Relaxed structures: P6/mmm ScB2(11-20) on Pm-3n W(100)

4 cells of ScB2(11-20) on 3 of W(100), with [0001] along [011]; the film is strained by +0.9% and −1.9% in the plane and +0.1% along its normal. The learned potential PET-MAD placed the film on the substrate, for up to three pairs of terminations. DFT then relaxed up to 6 Å on each side of the interface, with the rest of the substrate held and the rest of the film rigid, and the same atoms of each slab alone.

The interface (64 B, 32 Sc and 60 W atoms), relaxed in r2SCAN+rVV10:
156
Lattice="5.037 5.037 0 -10.0741 5.037 0 0 0 38.4" pbc="T T F"
W -0.005 2.516 7.123
W -5.043 7.553 7.123
W -0.005 7.553 7.123
W -10.072 5.037 8.086
W -5.035 5.037 8.086
W 0.002 5.037 8.086
W -7.552 3.786 8.327
W -2.515 3.786 8.327
W 2.522 3.786 8.327
W -7.554 6.285 8.326
W -2.516 6.285 8.326
W 2.521 6.285 8.326
W 0 2.517 9.503
W -5.037 7.554 9.503
W 0 7.554 9.503
W -2.518 2.519 10.774
W 2.519 2.519 10.774
W -8.822 5.037 10.752
W -6.284 5.035 10.753
W -3.785 5.037 10.752
W -1.247 5.035 10.753
W 1.252 5.037 10.752
W 3.79 5.035 10.753
W -2.518 7.556 10.774
W 0.001 2.517 12.039
W -5.036 7.554 12.039
W 0.001 7.554 12.039
W 0 0 13.279
W -2.519 1.259 13.279
W -7.556 3.778 13.279
W -2.518 3.778 13.279
W 2.519 3.778 13.279
W -5.037 5.037 13.279
W 0 5.037 13.279
W -7.556 6.296 13.279
W -2.519 6.296 13.279
W 0.011 2.524 14.595
W -5.037 7.556 14.597
W -0.012 7.551 14.595
W -2.519 2.519 15.708
W -8.816 5.043 15.773
W -6.297 5.032 15.773
W -3.788 5.034 15.794
W -1.261 5.047 15.771
W 1.26 5.027 15.771
W 3.787 5.041 15.794
W -2.538 7.544 15.798
W -7.537 7.567 15.798
W 0.055 2.554 17.168
W -0.057 7.521 17.168
W -5.038 7.556 17.16
W -2.354 1.295 18.071
W -2.686 3.743 18.071
W -7.506 6.361 18.123
W -2.571 8.751 18.123
W -0.001 5.037 18.257
W 2.469 3.818 18.377
W -2.472 6.257 18.378
W 0.043 0.08 18.453
W -5.083 4.957 18.453
Sc -5.039 7.556 20.086
B -1.265 1.106 20.245
B -3.776 3.932 20.245
B 2.468 2.534 20.292
Sc -1.237 3.68 20.341
B 1.266 3.855 20.331
B -1.27 6.22 20.332
Sc 1.234 6.394 20.341
B -2.472 7.54 20.292
Sc -7.558 5.037 20.462
B -5.056 5.086 20.542
B -5.022 10.025 20.542
B -1.877 1.846 21.819
B -3.164 3.191 21.818
Sc 0.632 1.879 21.866
Sc -5.673 3.159 21.866
B 0.639 4.412 21.859
Sc 3.132 4.369 21.862
Sc -3.136 5.706 21.862
B -0.643 5.662 21.859
B -6.952 6.95 21.871
B -3.126 8.162 21.871
B -5.674 5.702 21.957
B -4.404 9.409 21.957
B -1.261 1.247 23.434
B 2.511 2.529 23.449
B -3.78 3.791 23.433
Sc -1.26 3.772 23.42
B 1.255 3.777 23.447
B -1.259 6.297 23.446
Sc 1.256 6.303 23.42
B -2.515 7.546 23.45
Sc -5.039 7.556 23.445
Sc -7.558 5.037 23.46
B -5.036 5.051 23.481
B -5.043 10.06 23.481
B -1.894 1.889 24.997
Sc 0.627 1.892 25.016
Sc -5.668 3.146 25.016
B -3.148 3.149 24.997
B 0.621 4.41 25.011
Sc 3.14 4.408 25.02
B -5.665 5.67 25.03
Sc -3.145 5.667 25.02
B -0.626 5.665 25.011
B -6.926 6.928 25.015
B -3.152 8.183 25.016
B -4.413 9.442 25.03
B -0.002 0.001 26.582
B -1.261 1.26 26.584
B 2.516 2.519 26.582
B -3.78 3.778 26.582
Sc -1.262 3.777 26.583
B 1.258 3.778 26.584
Sc -7.558 5.037 26.583
B -5.039 5.037 26.584
B -1.261 6.297 26.582
Sc 1.257 6.296 26.583
Sc -5.04 7.555 26.583
B -2.52 7.556 26.584
B -1.891 1.888 28.134
B -3.151 3.149 28.134
B 0.627 4.406 28.134
B -5.669 5.666 28.134
B -0.633 5.668 28.134
B -6.929 6.927 28.134
B -3.15 8.184 28.134
B -4.41 9.446 28.134
Sc 0.626 1.89 28.152
Sc -5.67 3.149 28.152
Sc 3.145 4.408 28.152
Sc -3.151 5.667 28.152
B -0.019 0.016 29.72
B -1.246 1.243 29.722
B 2.5 2.534 29.72
B -3.797 3.794 29.72
Sc -1.264 3.778 29.662
B 1.273 3.761 29.722
Sc -7.56 5.037 29.662
B -5.024 5.021 29.722
B -1.278 6.312 29.72
Sc 1.255 6.297 29.662
B -2.505 7.539 29.722
Sc -5.041 7.556 29.662
B -1.951 1.952 31.107
B -3.091 3.089 31.108
B 0.567 4.471 31.107
B -0.572 5.608 31.108
B -5.729 5.73 31.107
B -6.869 6.867 31.108
B -3.211 8.249 31.107
B -4.35 9.385 31.108
Sc 0.627 1.889 31.344
Sc -5.669 3.148 31.344
Sc 3.146 4.408 31.344
Sc -3.151 5.667 31.344

The strained slab of P6/mmm ScB2(11-20) alone (64 B and 32 Sc atoms), relaxed in r2SCAN+rVV10:
96
Lattice="5.037 5.037 0 -10.0741 5.037 0 0 0 25.6" pbc="T T F"
Sc -1.265 3.778 7.191
Sc -7.561 5.038 7.191
Sc 1.254 6.297 7.191
Sc -5.043 7.556 7.191
B -0.067 0.06 7.458
B -1.204 1.201 7.458
B 2.451 2.579 7.458
B 1.314 3.719 7.459
B -3.845 3.838 7.458
B -4.982 4.978 7.459
B -1.326 6.357 7.458
B -2.464 7.497 7.459
B -1.91 1.906 8.859
Sc 0.624 1.89 8.905
Sc -5.673 3.149 8.905
B -3.139 3.132 8.858
B 0.609 4.424 8.859
Sc 3.142 4.408 8.905
B -5.688 5.684 8.859
Sc -3.154 5.667 8.905
B -0.62 5.651 8.858
B -6.917 6.91 8.858
B -3.169 8.202 8.859
B -4.398 9.429 8.858
Sc -1.265 3.778 10.424
Sc -7.561 5.037 10.424
Sc 1.253 6.297 10.424
Sc -5.043 7.556 10.424
B -1.264 1.259 10.454
B 2.512 2.519 10.454
B -3.784 3.779 10.454
B 1.255 3.778 10.454
B -5.042 5.037 10.454
B 5.031 5.038 10.454
B -1.266 6.297 10.454
B -2.523 7.556 10.454
B -1.901 1.893 12.015
Sc 0.624 1.89 12.005
Sc -5.673 3.149 12.005
B -3.148 3.145 12.015
B 0.617 4.412 12.015
Sc 3.142 4.408 12.005
B -5.679 5.671 12.015
Sc -3.154 5.667 12.005
B -0.629 5.664 12.015
B -6.926 6.923 12.015
B -3.161 8.19 12.015
B -4.407 9.441 12.015
B -1.264 1.26 13.581
B 2.513 2.52 13.579
B -3.784 3.779 13.579
Sc -1.266 3.778 13.58
B 1.254 3.779 13.581
Sc -7.562 5.037 13.58
B -5.042 5.038 13.581
B 5.031 5.038 13.579
B -1.265 6.297 13.579
Sc 1.253 6.296 13.58
Sc -5.043 7.556 13.58
B -2.524 7.556 13.581
B -1.895 1.888 15.131
Sc 0.623 1.89 15.15
Sc -5.673 3.149 15.15
B -3.155 3.15 15.132
B 0.624 4.407 15.131
Sc 3.142 4.409 15.15
B -5.673 5.666 15.131
Sc -3.155 5.668 15.15
B -0.636 5.668 15.132
B -6.932 6.927 15.132
B -3.154 8.184 15.131
B -4.414 9.446 15.132
B -0.022 0.016 16.717
B -1.249 1.243 16.72
B 2.496 2.535 16.717
B -3.8 3.794 16.717
Sc -1.267 3.779 16.659
B 1.269 3.762 16.72
Sc -7.563 5.038 16.659
B -5.027 5.021 16.72
B -1.282 6.313 16.717
Sc 1.251 6.297 16.659
B -2.509 7.54 16.72
Sc -5.045 7.556 16.659
B -1.955 1.953 18.104
B -3.095 3.089 18.106
B 0.564 4.471 18.104
B -0.576 5.608 18.106
B -5.733 5.731 18.104
B -6.872 6.867 18.106
B -3.214 8.249 18.104
B -4.354 9.386 18.106
Sc 0.623 1.89 18.342
Sc -5.673 3.149 18.342
Sc 3.142 4.408 18.342
Sc -3.154 5.667 18.342

The interface (64 B, 32 Sc and 60 W atoms), relaxed in r2SCAN+rVV10:
156
Lattice="5.037 5.037 0 -10.0741 5.037 0 0 0 38.4" pbc="T T F"
W -2.518 2.518 7.454
W 2.52 2.518 7.454
W -2.517 7.556 7.454
W -8.803 5.031 7.578
W -6.287 5.04 7.575
W -3.766 5.031 7.578
W -1.25 5.04 7.575
W 1.271 5.031 7.578
W 3.787 5.04 7.575
W 0 2.517 8.438
W -5.037 7.554 8.438
W 0 7.554 8.438
W -2.519 1.267 9.906
W -2.516 3.767 9.906
W 2.521 3.767 9.906
W -10.072 5.037 9.912
W -5.035 5.037 9.912
W 0.002 5.037 9.912
W -7.556 6.304 9.906
W -2.519 6.304 9.906
W -2.516 8.803 9.906
W -5.036 2.518 11.079
W 0.001 2.519 11.079
W -5.036 7.556 11.079
W -2.518 2.518 12.381
W 2.518 2.519 12.381
W -8.815 5.037 12.381
W -6.296 5.037 12.381
W -3.778 5.037 12.381
W -1.259 5.037 12.381
W 1.259 5.037 12.381
W 3.778 5.037 12.381
W -2.519 7.556 12.381
W -0.006 2.53 13.63
W -5.048 7.578 13.613
W 0.013 7.525 13.671
W -4.948 5.027 14.737
W -7.58 6.33 14.819
W -2.548 8.797 14.822
W -0.007 0.013 14.901
W -2.486 3.751 14.907
W -2.474 6.294 14.871
W 2.521 3.779 14.998
W 0.041 5.029 14.954
W 2.524 6.283 14.972
W 0.026 2.539 16.187
W -5.028 7.58 16.159
W 0.012 7.533 16.291
W -6.296 5.103 16.823
W -3.792 4.984 17.233
W -8.856 4.955 17.313
W -1.208 5.062 17.308
W 3.771 5.133 17.415
W -2.407 7.474 17.515
W -2.665 2.542 17.591
W 1.296 5.035 17.684
W -7.571 7.49 17.662
W -0.376 2.861 18.69
W -4.726 7.054 18.681
W -6.842 4.619 19.046
Sc 0.044 7.481 19.569
B 0.007 4.926 19.742
Sc -2.522 5.045 19.838
B -2.425 2.567 19.936
B 1.293 3.689 19.889
B -2.565 7.598 19.904
B -1.244 1.288 19.991
Sc 3.776 3.846 20.03
B -3.802 8.827 19.999
B -4.975 5.174 20.056
Sc -8.834 6.248 20.105
B -6.318 6.442 20.143
B -0.618 5.684 21.395
Sc 1.868 5.693 21.406
B -1.873 6.922 21.441
B -3.139 3.183 21.451
Sc -0.62 3.173 21.505
B 1.91 3.195 21.549
B -4.367 4.455 21.508
B -0.66 0.623 21.567
Sc -6.945 4.417 21.619
B -6.931 7.004 21.638
Sc -4.384 6.984 21.562
B -4.439 9.464 21.58
Sc -5.021 2.533 23.017
B 0.013 5.073 23.037
B -1.284 1.286 23.084
Sc 1.25 1.295 23.121
B -2.53 2.535 23.057
B 1.255 3.827 23.077
Sc 3.771 3.816 23.123
B -5.02 5.059 23.087
Sc -2.498 5.059 23.055
B -6.294 6.331 23.128
B -2.497 7.561 23.074
B -3.78 8.832 23.112
B -3.153 3.175 24.634
Sc -0.636 3.183 24.642
B -4.4 4.423 24.643
B -0.628 5.701 24.623
Sc 1.879 5.7 24.641
B -1.879 6.946 24.636
B -0.635 0.659 24.651
B 1.885 3.181 24.652
Sc -6.917 4.43 24.657
Sc -4.397 6.944 24.664
B -6.925 6.953 24.672
B -4.405 9.468 24.66
B -1.258 1.286 26.215
Sc 1.26 1.285 26.216
Sc -5.037 2.545 26.216
B -2.517 2.545 26.217
B 1.26 3.805 26.215
Sc 3.778 3.804 26.216
B -5.036 5.064 26.215
Sc -2.518 5.063 26.216
B 0.002 5.064 26.217
B -6.295 6.323 26.217
B -2.518 7.583 26.215
B -3.776 8.842 26.217
B -0.629 0.657 27.768
B -3.147 3.173 27.767
Sc -0.63 3.175 27.785
B 1.889 3.176 27.768
Sc -6.926 4.434 27.785
B -4.407 4.435 27.768
B -0.629 5.692 27.767
Sc 1.889 5.694 27.785
B -6.925 6.951 27.767
Sc -4.407 6.953 27.785
B -1.889 6.953 27.768
B -4.407 9.47 27.767
Sc 1.258 1.286 29.295
Sc -5.038 2.545 29.295
Sc 3.777 3.805 29.295
Sc -2.52 5.064 29.295
B -1.275 1.302 29.353
B -2.502 2.529 29.355
B 1.244 3.82 29.353
B 0.016 5.047 29.355
B -5.053 5.079 29.353
B -6.28 6.306 29.355
B -2.534 7.598 29.353
B -3.761 8.825 29.355
B -0.569 0.597 30.741
B 1.949 3.115 30.741
B -3.208 3.238 30.74
B -4.347 4.375 30.741
B -0.689 5.757 30.74
B -1.828 6.893 30.741
B -6.985 7.016 30.74
B -4.467 9.534 30.74
Sc -0.629 3.175 30.977
Sc -6.926 4.434 30.977
Sc 1.889 5.693 30.977
Sc -4.407 6.953 30.977
